Relaxed structures from a DFT study of these cases:
- solid Ru(C12H13)(C5H5) (C12H13 has SMILES C1=CC(CCc2ccc[cH-]2)=CC1); molecular crystal, 4 formula units per primitive cell, hypothetical packing copied from the Fe analogue, an ordered model of a disordered crystal
- gaseous Ru(C12H13)(C5H5) (C12H13 has SMILES C1=CC(CCc2ccc[cH-]2)=CC1); 4 formula units per primitive cell, hypothetical packing copied from the Fe analogue, an ordered model of a disordered crystal

They can include metastable forms, forms that only their symmetry keeps from distorting, and reference structures, such as a clean host or a free molecule. Many lattices were held, and may come from another functional.

The crystal (Ru(C12H13)(C5H5)), relaxed in rev-vdW-DF2 with the lattice free:
{"group": "P2_1/c", "cell": {"a": 10.179, "b": 7.503, "c": 19.27, "beta": 119.27}, "sites": [["C", "4e", 0.0215, 0.5996, 0.7961], ["C", "4e", 0.0384, 0.1917, 0.6602], ["C", "4e", 0.0742, 0.686, 0.3932], ["C", "4e", 0.1185, 0.1862, 0.4789], ["C", "4e", 0.1716, 0.6642, 0.822], ["C", "4e", 0.1992, 0.0541, 0.5386], ["C", "4e", 0.2033, 0.7024, 0.382], ["C", "4e", 0.2116, 0.2405, 0.4457], ["C", "4e", 0.2373, 0.7178, 0.7132], ["C", "4e", 0.2709, 0.6103, 0.7885], ["C", "4e", 0.3003, 0.5575, 0.6156], ["C", "4e", 0.3368, 0.6624, 0.68], ["C", "4e", 0.3421, 0.0267, 0.5426], ["C", "4e", 0.3502, 0.1425, 0.4854], ["C", "4e", 0.436, 0.5312, 0.6055], ["C", "4e", 0.4436, 0.1358, 0.827], ["C", "4e", 0.4971, 0.7105, 0.7156], ["H", "4e", 0.0067, 0.2366, 0.4626], ["H", "4e", 0.0352, 0.5034, 0.2487], ["H", "4e", 0.0635, 0.5962, 0.4346], ["H", "4e", 0.1178, 0.6997, 0.6685], ["H", "4e", 0.1497, 0.1733, 0.6663], ["H", "4e", 0.1588, 0.513, 0.0746], ["H", "4e", 0.182, 0.1616, 0.8987], ["H", "4e", 0.1907, 0.0026, 0.0769], ["H", "4e", 0.2538, 0.6388, 0.2284], ["H", "4e", 0.2545, 0.0326, 0.273], ["H", "4e", 0.3079, 0.627, 0.4129], ["H", "4e", 0.3284, 0.1499, 0.8163], ["H", "4e", 0.3902, 0.6274, 0.8337], ["H", "4e", 0.4167, 0.5799, 0.5469], ["H", "4e", 0.4285, 0.5648, 0.0833], ["H", "4e", 0.4435, 0.2035, 0.2323], ["H", "4e", 0.4455, 0.1552, 0.4748], ["H", "4e", 0.465, 0.1118, 0.1072], ["Ru", "4e", 0.1638, 0.5432, 0.9229]]}

A free molecule (17 C, 18 H and 1 Ru atoms), relaxed in rev-vdW-DF2:
36
pbc="F F F"
H 0.494 -2.1 -3.192
H 1.681 -4.431 -3.616
H 4.082 -2.081 -0.724
H 4.173 -3.86 -2.763
H 3.262 -4.564 -1.429
H 1.63 0.371 -2.142
H 2.646 0.146 -0.707
H -0.28 -0.795 -0.975
H 0.733 -0.995 0.462
H -1.6 0.003 3.798
H -2.641 2.507 3.881
H -2.493 -1.203 1.536
H -4.179 2.849 1.672
H -4.089 0.557 0.224
H 0.253 3.774 2.035
H -1.279 4.086 -0.183
H 1.284 1.26 1.991
H -1.19 1.765 -1.593
C 1.422 -2.447 -2.732
C 2.022 -3.638 -2.953
C 3.3 -2.389 -1.418
C 2.214 -1.658 -1.775
C 3.277 -3.708 -2.131
C 1.82 -0.301 -1.285
C 0.548 -0.339 -0.405
C -2.252 0.449 3.051
C -2.803 1.773 3.095
C -2.726 -0.189 1.856
C -3.617 1.954 1.927
C -3.569 0.742 1.161
C 0.078 3.022 1.269
C -0.732 3.188 0.095
C 0.622 1.695 1.245
C -0.685 1.961 -0.648
C 0.148 1.026 0.061
Ru -1.553 1.571 1.311

A free molecule (17 C, 18 H and 1 Ru atoms), relaxed in rev-vdW-DF2:
36
pbc="F F F"
H -1.208 1.589 -3.519
H -3.734 2.172 -2.992
H -1.373 2.433 0.75
H -3.767 1.779 -0.319
H -3.448 3.48 -0.651
H 0.974 1.737 -0.175
H 1.179 2.474 -1.778
H 0.762 0.261 -2.866
H 2.205 0.318 -1.853
H 1.796 -2.969 3.323
H 3.576 -1.301 2.135
H -0.539 -1.622 3.629
H 2.349 1.079 1.719
H -0.204 0.877 2.631
H -1.486 -3.045 0.433
H 0.975 -4.102 -0.013
H -1.492 -0.505 -0.513
H 2.483 -2.204 -1.24
C -1.617 1.853 -2.543
C -2.91 2.149 -2.28
C -1.655 2.295 -0.294
C -0.825 1.938 -1.306
C -3.051 2.46 -0.818
C 0.648 1.676 -1.226
C 1.103 0.327 -1.815
C 1.605 -1.944 3.015
C 2.545 -1.063 2.385
C 0.37 -1.232 3.177
C 1.893 0.195 2.16
C 0.547 0.09 2.647
C -0.647 -2.537 -0.037
C 0.653 -3.096 -0.272
C -0.651 -1.193 -0.538
C 1.449 -2.092 -0.917
C 0.651 -0.905 -1.085
Ru 0.844 -1.37 1.047

A free molecule (17 C, 18 H and 1 Ru atoms), relaxed in rev-vdW-DF2:
36
pbc="F F F"
H -2.7 -2.98 -0.166
H -3.559 -2.707 -2.653
H 0.664 -1.381 -2.421
H -1.73 -0.957 -3.601
H -1.205 -2.599 -3.965
H 1.087 -1.738 0.131
H 0.272 -3.235 0.63
H -1.526 -1.918 1.743
H 0.08 -1.663 2.427
H 2.418 3.903 1.342
H 3.254 1.529 2.357
H 1.616 3.485 -1.216
H 2.983 -0.352 0.425
H 1.952 0.855 -1.783
H -1.706 2.962 0.059
H -0.864 3.181 2.631
H -1.498 0.361 -0.673
H -0.14 0.703 3.48
C -2.119 -2.603 -1.009
C -2.565 -2.465 -2.279
C -0.32 -1.769 -2.158
C -0.717 -2.167 -0.923
C -1.454 -1.92 -3.128
C 0.1 -2.183 0.333
C -0.539 -1.463 1.536
C 2.422 2.949 0.819
C 2.861 1.694 1.356
C 1.998 2.729 -0.534
C 2.711 0.697 0.335
C 2.175 1.336 -0.833
C -1.343 2.15 0.685
C -0.897 2.266 2.044
C -1.232 0.773 0.297
C -0.512 0.959 2.489
C -0.714 0.024 1.413
Ru 0.748 1.543 0.81
